Relaxed structures from a DFT study of a free-standing 0.71 nm thick (111) film of Au (Fm-3m); 3 atomic layers

They can include metastable forms, forms that only their symmetry keeps from distorting, and reference structures, such as a clean host or a free molecule. Many lattices were held, and may come from another functional.

A film (3 Au atoms), relaxed in PBEsol:
3
Lattice="2.9184 0 0 1.4592 2.5274 0 0 0 19.8" pbc="T T F"
Au 2.918 1.685 7.564
Au 1.459 0.842 9.9
Au 0 0 12.236

A film (3 Au atoms), relaxed in r2SCAN:
3
Lattice="2.9184 0 0 1.4592 2.5274 0 0 0 19.8" pbc="T T F"
Au 2.918 1.685 7.501
Au 1.459 0.842 9.9
Au 0 0 12.299
